Relaxed structures from a DFT study of an interstitial O2 molecule in amorphous In-Ga-Zn oxide (In:Ga:Zn = 3:1:2)

They can include metastable forms and reference structures, such as a clean host or a free molecule. Learned potentials proposed many of the starting structures, and made any amorphous part.

A periodic cell (Ga12In36O98Zn24, net moment 2 μB), relaxed in r2SCAN:
170
Lattice="13.0138 0 0 0 13.0138 0 0 0 13.0138" pbc="T T T"
O 12.255 2.766 0.002
O 2.159 0.797 0.057
O 3.387 3.191 0.347
In 8.62 4.332 0.275
O 1.875 8.082 0.3
O 10.814 0.108 0.41
In 5.36 4.264 0.403
O 4.621 9.634 0.526
O 4.665 12.909 0.549
O 7.602 12.982 0.457
Zn 10.284 9.07 0.674
In 1.391 10.048 0.864
O 6.991 3.101 1.223
In 1.044 6.409 1.241
Zn 12.074 11.832 1.226
Ga 9.263 12.617 1.208
O 12.415 5.074 1.315
O 9.615 10.783 1.316
Zn 10.794 6.13 1.481
Zn 2.82 12.967 1.644
O 4.782 7.116 1.724
O 7.441 8.368 1.701
Ga 12.369 3.259 1.778
Zn 6.167 12.748 1.848
O 12.551 10.022 1.956
O 9.09 5.276 2.142
In 5.508 9.029 2.241
In 2.736 3.323 2.311
O 10.325 7.84 2.27
O 2.547 11.181 2.272
Zn 8.255 10.115 2.396
O 2.404 5.388 2.474
O 2.774 8.529 2.516
O 4.82 4.3 2.565
O 6.486 10.98 2.647
O 0.813 2.684 2.658
O 10.839 2.797 2.674
O 12.639 12.87 2.811
O 9.231 0.199 2.967
O 3.183 1.315 2.976
O 0.239 7.004 3.11
Ga 4.724 6.068 3.232
In 8.384 7.223 3.195
In 6.3 3.029 3.27
O 6.167 0.878 3.426
In 12.032 8.616 3.426
In 11.07 0.957 3.656
O 2.36 8.34 3.655
Zn 1.158 1.121 3.829
In 9.71 4.128 3.857
O 6.382 6.573 4.011
O 4.708 9.393 4.132
O 8.224 9.283 4.185
Zn 12.85 11.534 4.23
O 8.023 3.02 4.311
In 2.912 10.785 4.309
In 1.593 6.039 4.383
O 0.559 9.772 4.535
In 8.046 0.832 4.627
In 4.359 0.863 4.703
O 8.949 5.956 4.755
O 3.711 6.419 4.75
In 6.412 10.614 4.774
O 1.585 12.32 4.903
O 11.438 4.737 4.976
O 12.603 1.478 5.112
O 4.977 2.854 5.118
O 11.102 11.745 5.142
O 10.92 8.389 5.203
O 1.475 4.212 5.257
O 4.606 11.862 5.296
In 9.7 10.198 5.435
O 8.029 11.744 5.492
O 9.848 1.542 5.571
O 2.546 1.633 5.612
Zn 7.172 5.907 5.634
Zn 3.172 3.496 5.761
In 4.438 8.103 5.826
In 12.69 3.391 5.992
In 10.52 6.377 6.015
O 1.13 7.263 6.13
Ga 1.006 9.114 6.164
O 2.853 9.666 6.212
O 6.854 0.998 6.375
Ga 1.676 0.302 6.522
O 6.098 9.434 6.541
In 11.214 0.295 6.633
O 6.61 4.603 6.927
In 5.933 2.673 7.082
Zn 9.645 2.71 7.224
O 7.886 6.906 7.211
O 9.874 4.678 7.334
O 9.237 9.515 7.368
In 4.236 11.159 7.419
O 0.097 12.847 7.379
O 3.707 4.185 7.463
Ga 7.549 8.666 7.48
O 12.877 9.524 7.527
In 7.641 12.432 7.483
O 11.606 2.224 7.671
O 0.122 4.694 7.739
Ga 0.414 6.547 7.652
O 11.613 6.924 7.741
O 4.593 7.275 7.709
O 2.986 12.774 7.685
Zn 5.061 5.466 7.872
O 9.627 12.602 7.876
Zn 11.031 8.814 8.041
O 1.416 2.191 8.438
In 8.028 5.104 8.508
O 5.934 11.883 8.462
O 8.224 2.851 8.623
In 0.226 11.236 8.601
In 2.037 4.224 8.673
O 4.992 1.917 8.761
Zn 3.247 7.725 8.943
Zn 3.054 1.255 9.009
In 11.209 4.963 8.976
O 1.721 6.497 8.991
O 3.775 9.827 8.982
Ga 12.73 2 9.191
O 7.162 8.98 9.265
O 6.055 4.955 9.581
Zn 10.089 12.284 9.73
Zn 5.449 0.235 9.837
O 1.766 11.491 9.846
O 9.411 5.685 9.92
O 10.618 8.689 9.941
O 11.655 11.216 9.853
Zn 5.017 3.312 10.143
O 10.143 1.131 10.223
Ga 8.53 2.001 10.23
O 12.021 3.419 10.204
O 3.079 3.647 10.339
In 5.412 9.385 10.269
In 8.762 9.418 10.448
O 12.174 6.131 10.519
O 0.829 8.94 10.467
Ga 2.432 9.893 10.531
O 7.177 0.768 10.619
O 12.935 0.806 10.604
O 3.65 0.564 10.779
O 3.453 8.289 10.842
Zn 0.877 7.054 10.857
O 8.955 11.332 10.98
Zn 5.93 6.064 11.085
In 10.384 7.002 11.281
In 12.121 9.816 11.28
O 5.685 11.198 11.325
In 1.452 12.675 11.52
O 5.944 7.902 11.677
Zn 7.398 12.123 11.661
In 11.312 1.375 11.87
O 5.411 2.552 11.963
O 8.712 2.716 11.964
Zn 2.717 4.499 11.975
In 12.291 4.585 12.014
O 1.177 5.599 12.232
O 4.283 5.663 12.238
O 8.927 8.29 12.21
O 2.722 10.859 12.183
Ga 3.815 1.506 12.415
O 11.664 8.29 12.592
O 0.104 11.272 12.607
Zn 7.098 1.757 12.669
O 10.358 5.392 12.669
O 7.021 5.554 12.737
Ga 4.46 11.256 12.712
In 3.963 7.69 12.817
Zn 7.342 7.51 12.991

A periodic cell (Ga12In36O98Zn24, net moment 2 μB), relaxed in HSE06:
170
Lattice="13.0138 0 0 0 13.0138 0 0 0 13.0138" pbc="T T T"
O 2.179 0.774 0.035
O 3.383 3.181 0.34
In 8.604 4.353 0.28
O 1.887 8.073 0.325
O 10.828 0.091 0.434
In 5.347 4.256 0.406
O 4.622 9.629 0.538
O 4.674 12.892 0.548
O 7.617 12.99 0.466
Zn 10.269 9.07 0.678
In 1.392 10.034 0.854
O 6.972 3.113 1.224
In 1.042 6.394 1.236
Ga 9.271 12.618 1.226
O 12.401 5.086 1.308
O 9.608 10.787 1.334
Zn 12.079 11.804 1.255
Zn 10.779 6.135 1.469
Zn 2.839 12.945 1.628
O 4.782 7.131 1.735
O 7.444 8.36 1.718
Ga 12.356 3.276 1.766
O 12.564 9.988 1.942
Zn 6.182 12.741 1.851
O 9.089 5.275 2.145
In 5.518 9.032 2.242
In 2.718 3.308 2.285
O 10.323 7.841 2.274
O 2.546 11.158 2.273
Zn 8.251 10.108 2.411
O 2.376 5.354 2.459
O 0.803 2.661 2.609
O 4.817 4.298 2.565
O 2.77 8.492 2.555
O 10.844 2.811 2.683
O 6.486 10.974 2.662
O 12.605 12.855 2.846
O 9.24 0.213 2.979
O 3.159 1.308 2.964
O 0.27 7.004 3.109
Ga 4.761 6.069 3.229
In 8.391 7.222 3.208
In 6.293 3.022 3.258
O 6.163 0.882 3.429
In 12.049 8.598 3.418
In 11.067 0.986 3.664
O 2.364 8.375 3.673
Zn 1.131 1.113 3.809
In 9.699 4.131 3.849
O 6.414 6.533 4.004
O 4.711 9.398 4.127
O 8.224 9.28 4.197
O 8.023 3.016 4.277
In 2.925 10.809 4.311
Zn 12.826 11.536 4.282
In 1.609 6.02 4.37
O 0.526 9.767 4.544
In 8.053 0.844 4.626
In 4.337 0.863 4.668
O 3.714 6.45 4.713
O 8.969 5.965 4.765
In 6.408 10.612 4.781
O 1.587 12.314 4.89
O 11.431 4.706 4.97
O 12.603 1.485 5.111
O 4.967 2.831 5.103
O 1.463 4.199 5.231
O 10.922 8.365 5.179
O 11.08 11.715 5.195
O 4.604 11.877 5.292
In 9.697 10.169 5.441
O 8.011 11.745 5.494
O 9.858 1.539 5.569
O 2.555 1.611 5.62
Zn 7.192 5.889 5.645
Zn 3.151 3.475 5.772
In 4.414 8.118 5.824
In 12.691 3.384 5.991
In 10.571 6.358 5.984
O 1.141 7.26 6.117
Ga 1 9.111 6.156
O 2.846 9.676 6.192
O 6.93 1.05 6.396
Ga 1.676 0.278 6.508
O 6.08 9.438 6.538
In 11.203 0.289 6.64
O 6.621 4.567 6.932
In 5.899 2.668 7.046
Zn 9.667 2.721 7.244
O 9.886 4.7 7.331
O 7.774 6.892 7.253
O 9.228 9.467 7.346
O 0.094 12.816 7.346
O 3.696 4.205 7.449
In 4.247 11.167 7.43
Ga 7.523 8.662 7.488
O 12.895 9.52 7.538
In 7.654 12.452 7.467
Ga 0.434 6.534 7.634
O 11.62 2.205 7.672
O 0.137 4.688 7.721
O 11.636 6.915 7.715
O 4.551 7.264 7.678
O 2.969 12.747 7.683
Zn 5.081 5.468 7.861
O 9.625 12.609 7.894
Zn 11.036 8.793 8.041
O 5.941 11.93 8.428
O 1.418 2.2 8.455
In 8.03 5.097 8.516
In 0.224 11.237 8.595
O 4.986 1.939 8.735
O 8.296 2.883 8.676
In 2.042 4.224 8.667
Zn 3.246 7.721 8.949
Zn 3.05 1.241 8.995
In 11.205 4.996 8.968
O 1.715 6.492 8.987
O 3.793 9.838 8.989
Ga 12.735 2.029 9.204
O 7.155 9.029 9.266
O 6.055 4.969 9.581
Zn 10.094 12.287 9.746
Zn 5.477 0.28 9.815
O 9.416 5.729 9.893
O 10.61 8.709 9.934
O 11.683 11.238 9.873
O 1.748 11.479 9.853
Zn 5.006 3.325 10.132
O 12.03 3.461 10.178
O 10.158 1.124 10.292
Ga 8.561 2.017 10.268
O 3.079 3.686 10.331
In 5.411 9.382 10.285
In 8.759 9.421 10.444
O 12.153 6.147 10.521
O 0.839 8.936 10.486
Ga 2.438 9.891 10.531
O 7.192 0.787 10.634
O 12.964 0.837 10.622
O 3.673 0.572 10.76
Zn 0.867 7.043 10.845
O 3.466 8.294 10.841
O 8.947 11.324 10.972
Zn 5.92 6.053 11.105
In 10.375 7.021 11.274
In 12.137 9.822 11.271
O 5.704 11.172 11.343
In 1.452 12.656 11.52
O 5.935 7.899 11.676
Zn 7.404 12.133 11.661
In 11.36 1.327 11.904
O 5.4 2.558 11.961
O 8.686 2.753 11.983
Zn 2.711 4.506 11.98
In 12.261 4.596 12.001
O 1.152 5.587 12.232
O 8.911 8.293 12.194
O 2.735 10.851 12.177
O 4.276 5.667 12.266
Ga 3.82 1.5 12.398
O 11.636 8.321 12.569
O 0.119 11.268 12.616
Zn 7.096 1.77 12.671
O 10.338 5.41 12.658
Ga 4.469 11.243 12.71
O 7.005 5.556 12.755
In 3.962 7.694 12.824
O 12.209 2.792 13.005
Zn 7.332 7.519 12.993

A periodic cell (Ga12In36O98Zn24, charge -1, net moment 1 μB), relaxed in r2SCAN:
170
Lattice="13.0138 0 0 0 13.0138 0 0 0 13.0138" pbc="T T T"
O 12.276 2.812 0.041
O 2.122 0.699 0.113
O 3.15 3.136 0.094
In 5.361 4.215 0.328
In 8.645 4.369 0.281
O 10.818 0.189 0.42
O 7.602 12.973 0.497
O 1.99 8.107 0.554
O 4.676 9.593 0.576
O 4.644 12.867 0.577
In 1.319 10.002 0.914
Zn 10.749 9.322 0.957
O 7.068 3.131 1.19
Zn 12.155 11.993 1.22
Ga 9.284 12.661 1.237
In 1.165 6.389 1.323
O 9.563 10.819 1.251
O 12.491 5.116 1.392
Zn 10.868 6.176 1.447
O 7.392 8.318 1.716
Zn 2.816 12.823 1.653
Ga 12.339 3.297 1.814
O 4.63 7.038 1.785
Zn 6.151 12.747 1.878
O 12.42 10.029 2.017
In 2.619 3.119 2.084
O 9.177 5.351 2.128
Zn 8.137 10.132 2.23
O 4.555 3.897 2.26
O 10.488 7.86 2.32
In 5.407 8.896 2.345
O 2.474 11.068 2.294
O 2.433 5.253 2.563
O 0.747 2.692 2.735
O 10.82 2.824 2.707
O 6.383 10.935 2.655
O 12.648 12.889 2.856
O 9.234 0.242 2.992
O 3.071 1.181 2.977
Ga 4.402 5.734 3.081
In 6.286 3.169 3.225
O 0.462 7.145 3.151
In 8.586 7.329 3.162
O 6.168 0.941 3.404
O 6.156 5.259 3.608
In 12.102 8.575 3.595
In 11.062 0.981 3.702
Zn 1.154 1.123 3.905
In 9.72 4.191 3.862
O 6.588 7.726 4.139
O 4.482 9.402 4.143
O 8.376 9.435 4.063
In 2.837 10.736 4.334
Zn 12.858 11.512 4.253
O 8.017 3.098 4.365
In 1.581 6.037 4.465
O 0.691 9.741 4.53
In 8.011 0.915 4.634
In 4.357 0.864 4.651
O 8.829 5.983 4.724
O 3.629 6.477 4.661
In 6.373 10.63 4.758
O 11.355 4.857 5.049
O 1.549 12.286 4.968
O 12.57 1.529 5.149
O 4.941 2.842 5.118
O 11.143 11.797 5.158
Zn 7.078 5.288 5.266
O 6.29 7.253 5.337
O 10.878 8.422 5.287
O 4.584 11.875 5.292
O 1.418 4.255 5.423
In 9.697 10.305 5.42
O 7.989 11.808 5.455
O 2.525 1.612 5.603
O 9.835 1.556 5.601
Zn 3.139 3.474 5.702
In 4.314 8.099 5.85
In 12.572 3.457 6.027
In 10.215 6.446 6.2
O 1.096 7.282 6.19
Ga 1.014 9.127 6.224
O 2.828 9.682 6.329
O 6.863 1.058 6.417
Ga 1.701 0.288 6.562
O 6.106 9.585 6.593
In 11.233 0.338 6.664
O 6.631 4.617 6.969
In 5.843 2.692 7.099
Zn 9.575 2.658 7.278
O 3.764 4.166 7.397
O 9.859 4.611 7.389
O 8.313 6.992 7.357
Ga 7.582 8.677 7.446
O 9.207 9.668 7.365
In 4.29 11.151 7.439
O 0.111 12.891 7.432
O 12.82 9.581 7.506
In 7.632 12.43 7.458
O 11.592 2.245 7.725
Ga 0.325 6.559 7.682
O 4.562 7.293 7.741
O 3.013 12.763 7.715
O 0.061 4.701 7.801
O 11.545 6.941 7.793
Zn 5.067 5.495 7.868
O 9.618 12.651 7.863
Zn 10.969 8.847 8.002
O 1.425 2.203 8.462
In 8.042 5.134 8.532
O 5.953 11.92 8.509
In 2.047 4.245 8.556
In 0.219 11.25 8.617
O 8.183 2.855 8.679
O 4.982 1.916 8.807
Zn 3.053 1.256 9.027
In 11.187 4.926 9.03
O 1.687 6.506 8.976
Zn 3.232 7.713 8.991
O 3.779 9.849 9.044
Ga 12.746 2.005 9.223
O 7.12 8.926 9.229
O 6.057 4.977 9.575
Zn 10.057 12.289 9.714
Zn 5.462 0.248 9.883
O 10.618 8.714 9.926
O 11.659 11.281 9.882
O 1.747 11.49 9.876
O 9.414 5.599 10.006
O 10.128 1.127 10.215
Zn 5.022 3.331 10.159
O 3.114 3.766 10.223
Ga 8.522 2.007 10.266
O 12.012 3.4 10.277
In 5.417 9.391 10.279
In 8.724 9.389 10.41
O 12.169 6.145 10.538
O 0.803 8.965 10.483
Ga 2.427 9.894 10.563
O 7.164 0.797 10.722
O 12.923 0.837 10.659
O 3.619 0.55 10.786
Zn 0.87 7.076 10.826
O 3.376 8.249 10.879
O 8.886 11.32 10.896
Zn 5.929 6.084 11.077
In 12.065 9.819 11.246
In 10.367 7.015 11.299
O 5.678 11.188 11.363
In 1.399 12.646 11.549
O 5.901 7.908 11.683
Zn 7.395 12.108 11.707
In 11.255 1.497 11.868
Zn 2.692 4.574 11.852
O 5.391 2.525 11.988
O 8.815 2.7 12.004
In 12.343 4.626 12.044
O 8.843 8.204 12.084
O 4.287 5.657 12.233
O 2.712 10.823 12.222
O 1.196 5.693 12.262
Ga 3.748 1.471 12.401
O 11.657 8.331 12.611
Zn 7.136 1.762 12.7
O 10.418 5.396 12.691
O 7.02 5.542 12.706
O 0.069 11.241 12.656
In 3.972 7.688 12.845
Ga 4.458 11.2 12.76
Zn 7.33 7.509 12.991

A periodic cell (Ga12In36O98Zn24, charge -1, net moment 1 μB), relaxed in HSE06:
170
Lattice="13.0138 0 0 0 13.0138 0 0 0 13.0138" pbc="T T T"
O 12.238 2.838 0.028
O 2.144 0.668 0.079
O 3.116 3.12 0.09
In 5.362 4.216 0.336
In 8.63 4.389 0.289
O 10.836 0.177 0.434
O 7.618 12.982 0.503
O 1.99 8.095 0.568
O 4.662 9.582 0.598
O 4.658 12.833 0.586
In 1.333 9.99 0.919
Zn 10.767 9.332 0.986
O 7.054 3.15 1.204
Zn 12.164 11.974 1.244
Ga 9.293 12.666 1.246
In 1.167 6.377 1.327
O 9.568 10.829 1.27
O 12.487 5.125 1.387
Zn 10.86 6.178 1.438
Zn 2.847 12.815 1.634
O 7.402 8.316 1.73
Ga 12.338 3.31 1.802
O 4.639 7.042 1.794
Zn 6.164 12.739 1.884
O 12.441 10.009 2.028
In 2.622 3.117 2.077
O 9.177 5.358 2.127
O 4.549 3.888 2.245
Zn 8.141 10.134 2.247
O 10.504 7.859 2.329
O 2.464 11.064 2.296
In 5.416 8.893 2.35
O 2.436 5.247 2.559
O 0.75 2.673 2.682
O 10.834 2.841 2.714
O 6.389 10.927 2.675
O 12.626 12.887 2.88
O 9.25 0.258 2.996
O 3.064 1.179 2.963
Ga 4.389 5.735 3.082
In 6.271 3.162 3.23
O 0.464 7.124 3.155
In 8.615 7.36 3.176
O 6.166 0.94 3.416
In 12.118 8.554 3.604
In 11.064 1.01 3.703
O 6.096 5.213 3.668
In 9.707 4.196 3.846
Zn 1.139 1.126 3.893
O 6.582 7.708 4.132
O 4.491 9.409 4.142
O 8.391 9.427 4.071
O 8.023 3.089 4.33
In 2.838 10.722 4.327
Zn 12.848 11.508 4.273
In 1.587 6.035 4.467
O 0.685 9.73 4.54
In 4.33 0.852 4.625
In 8.024 0.923 4.627
O 3.608 6.516 4.641
O 8.826 5.991 4.712
In 6.365 10.643 4.769
O 1.558 12.262 4.954
O 12.565 1.537 5.145
O 4.921 2.795 5.14
O 11.32 4.834 5.059
O 11.141 11.762 5.197
Zn 7.089 5.293 5.28
O 6.274 7.261 5.303
O 10.876 8.398 5.272
O 4.581 11.881 5.293
O 1.392 4.239 5.372
In 9.7 10.285 5.42
O 7.98 11.807 5.455
O 9.849 1.545 5.595
O 2.503 1.585 5.588
Zn 3.102 3.44 5.734
In 4.304 8.107 5.845
In 12.561 3.458 6.019
In 10.202 6.428 6.2
O 1.091 7.281 6.186
Ga 1.02 9.124 6.229
O 2.832 9.681 6.319
O 6.966 1.106 6.444
Ga 1.703 0.249 6.541
O 6.11 9.576 6.582
In 11.236 0.332 6.657
O 6.631 4.598 6.978
In 5.854 2.681 7.07
Zn 9.587 2.651 7.294
O 8.291 6.977 7.344
O 9.21 9.646 7.349
O 3.713 4.208 7.387
O 9.862 4.612 7.397
Ga 7.581 8.669 7.445
In 4.301 11.155 7.446
In 7.661 12.443 7.445
O 0.114 12.862 7.406
O 12.843 9.578 7.524
O 11.604 2.226 7.723
Ga 0.323 6.551 7.668
O 4.54 7.284 7.718
O 3.011 12.75 7.704
O 0.066 4.699 7.786
O 11.544 6.93 7.773
Zn 5.064 5.486 7.864
O 9.634 12.658 7.877
Zn 10.977 8.832 7.998
O 1.43 2.221 8.483
In 8.045 5.123 8.537
O 5.964 11.966 8.466
In 2.034 4.257 8.574
In 0.209 11.255 8.621
O 8.226 2.873 8.719
O 4.977 1.953 8.774
Zn 3.052 1.251 9.004
In 11.184 4.945 9.026
O 1.669 6.513 8.971
Zn 3.23 7.707 8.987
O 3.8 9.855 9.049
Ga 12.752 2.029 9.227
O 7.12 8.948 9.223
O 6.061 4.996 9.575
Zn 10.069 12.3 9.731
Zn 5.487 0.299 9.846
O 10.618 8.733 9.919
O 11.686 11.304 9.919
O 1.738 11.476 9.876
O 9.421 5.625 9.983
Zn 5.01 3.35 10.149
O 3.115 3.818 10.225
O 10.132 1.13 10.283
Ga 8.537 2.025 10.302
O 12.03 3.431 10.256
In 5.422 9.378 10.286
In 8.728 9.399 10.392
O 12.149 6.158 10.539
O 0.812 8.963 10.508
Ga 2.436 9.888 10.562
O 7.166 0.815 10.731
O 12.952 0.854 10.663
O 3.65 0.569 10.758
Zn 0.859 7.068 10.819
O 3.386 8.248 10.874
O 8.869 11.32 10.872
Zn 5.924 6.076 11.099
In 12.076 9.814 11.242
In 10.353 7.028 11.288
O 5.7 11.146 11.381
In 1.395 12.615 11.546
O 5.884 7.907 11.689
Zn 7.393 12.119 11.702
In 11.312 1.451 11.888
Zn 2.688 4.581 11.874
O 5.372 2.542 11.995
O 8.762 2.744 12.018
In 12.316 4.64 12.033
O 8.812 8.193 12.033
O 2.728 10.811 12.213
O 1.17 5.686 12.267
O 4.283 5.659 12.265
Ga 3.733 1.486 12.368
O 11.617 8.357 12.596
Zn 7.126 1.778 12.712
O 10.402 5.412 12.681
O 7.009 5.549 12.724
O 0.089 11.228 12.674
Ga 4.471 11.18 12.759
In 3.971 7.691 12.854
Zn 7.322 7.526 12.992

A periodic cell (Ga12In36O98Zn24, charge -2), relaxed in r2SCAN:
170
Lattice="13.0138 0 0 0 13.0138 0 0 0 13.0138" pbc="T T T"
O 12.119 2.809 0.005
In 8.544 4.422 0.155
O 3.154 3.417 0.268
O 10.803 0.137 0.418
In 5.293 4.342 0.38
O 7.607 13 0.457
O 1.964 8.158 0.728
O 4.656 9.578 0.688
O 9.406 10.764 0.929
O 4.7 12.653 0.861
Zn 10.641 9.239 1.014
In 1.274 10.058 0.958
O 6.933 3.209 1.186
Zn 12.098 11.914 1.234
Ga 9.257 12.593 1.226
O 12.42 5.041 1.394
In 0.955 6.492 1.383
Zn 10.791 6.051 1.47
Zn 2.916 0.016 1.569
O 7.521 8.315 1.629
O 4.755 7.054 1.746
Ga 12.271 3.217 1.794
O 12.321 9.974 1.931
Zn 6.267 12.659 1.965
O 9.127 5.076 2.109
In 2.592 3.296 2.251
O 10.3 7.664 2.288
O 2.319 11.285 2.262
In 5.588 8.888 2.354
Zn 8.442 10.043 2.445
O 4.581 4.06 2.478
O 2.369 5.423 2.514
O 0.711 2.647 2.674
O 6.655 10.83 2.733
O 10.817 2.724 2.776
In 8.236 6.859 2.939
O 12.594 12.843 2.866
O 9.201 0.149 2.995
O 3.043 1.314 3.004
Ga 4.507 5.865 3.108
O 0.172 7.159 3.248
In 6.344 3.243 3.282
O 6.189 0.954 3.435
O 6.398 5.561 3.556
In 11.716 8.651 3.662
O 9.86 9.813 3.69
In 11.021 0.882 3.768
Zn 1.112 1.062 3.82
In 9.724 4.068 3.952
O 4.411 9.396 4.015
In 2.795 10.805 4.232
Zn 12.794 11.487 4.284
O 8.001 3.002 4.44
In 1.567 6.12 4.403
O 7.062 8.407 4.369
O 0.525 9.698 4.491
In 4.344 0.96 4.646
In 7.985 0.795 4.697
O 8.885 5.942 4.705
O 3.686 6.475 4.662
In 6.137 10.703 4.768
O 1.48 12.302 4.958
O 11.367 4.783 5.082
O 4.448 11.949 5.127
O 12.614 1.498 5.175
O 5.033 2.874 5.243
O 1.521 4.253 5.225
O 11.169 11.87 5.282
Zn 7.065 5.608 5.393
O 7.905 11.662 5.375
O 6.523 7.625 5.515
O 9.833 1.526 5.602
In 9.696 10.385 5.63
O 2.549 1.636 5.683
In 4.311 8.139 5.784
O 10.879 8.452 5.844
In 12.714 3.434 5.935
Zn 3.181 3.488 5.867
In 10.228 6.38 6.238
O 1.209 7.275 6.197
Ga 1.019 9.125 6.151
O 2.799 9.711 6.221
Ga 1.671 0.278 6.542
O 6.889 0.797 6.529
O 5.697 9.753 6.625
In 11.261 0.36 6.737
O 6.632 4.645 6.965
In 6.131 2.59 7.151
Ga 7.231 8.479 7.213
Zn 9.592 2.642 7.256
O 9.853 4.562 7.403
O 8.392 6.978 7.396
O 8.526 9.885 7.365
O 12.996 9.645 7.53
In 4.154 11.013 7.494
In 7.6 12.018 7.53
O 0.137 12.916 7.541
O 3.681 4.173 7.589
Ga 0.534 6.359 7.625
O 3.014 12.688 7.647
O 0.219 4.522 7.737
O 4.527 7.257 7.66
O 11.579 2.219 7.78
Zn 5.046 5.463 7.85
O 11.746 6.681 7.772
O 9.615 12.509 7.763
Zn 11.383 8.608 7.85
O 1.501 2.12 8.504
In 8.056 5.15 8.545
O 8.1 2.801 8.608
In 0.179 11.27 8.749
O 5.841 11.715 8.669
O 5.045 1.926 8.808
In 2.056 4.119 8.83
Zn 3.155 1.155 8.908
In 11.278 4.856 8.993
O 1.769 6.337 9.023
O 6.879 8.561 9.046
Zn 3.38 7.609 9.111
Ga 12.805 1.93 9.199
O 3.744 9.694 9.191
O 6.046 5.045 9.6
O 10.7 8.695 9.64
In 8.74 9.275 9.693
Zn 9.931 12.287 9.656
O 1.817 11.467 9.877
Zn 5.437 0.195 9.97
O 9.478 5.469 9.989
O 11.563 11.367 9.973
Zn 5.087 3.378 10.118
In 5.63 9.737 10.142
O 12.176 3.391 10.246
O 10.036 1.095 10.278
Ga 8.43 1.999 10.252
O 8.423 11.22 10.27
O 0.638 9.061 10.412
O 12.168 6.152 10.529
O 12.973 0.763 10.638
O 3.055 3.505 10.576
Ga 2.36 9.805 10.597
O 3.585 0.606 10.747
O 7.11 0.792 10.768
Zn 0.896 7.141 10.8
O 2.911 7.976 10.969
Zn 5.906 6.261 11.05
In 10.32 7.038 11.177
In 11.957 9.869 11.282
O 8.664 8.232 11.521
O 5.663 11.319 11.463
O 5.711 8.119 11.59
In 1.54 12.631 11.555
Zn 7.497 12.07 11.705
In 11.339 1.344 11.837
O 8.572 2.785 11.926
Ga 3.458 1.987 12.045
O 5.298 2.658 11.972
In 12.274 4.647 12.044
Zn 2.642 4.801 11.963
O 4.291 5.764 12.2
O 2.74 10.765 12.235
O 1.078 5.776 12.335
O 11.453 8.352 12.531
O 0.095 11.292 12.638
Zn 6.979 1.774 12.704
O 10.342 5.457 12.653
O 6.978 5.725 12.713
Zn 7.322 7.787 12.765
In 3.904 7.776 12.861
Ga 4.467 11.168 12.865
O 2.192 0.911 13.009
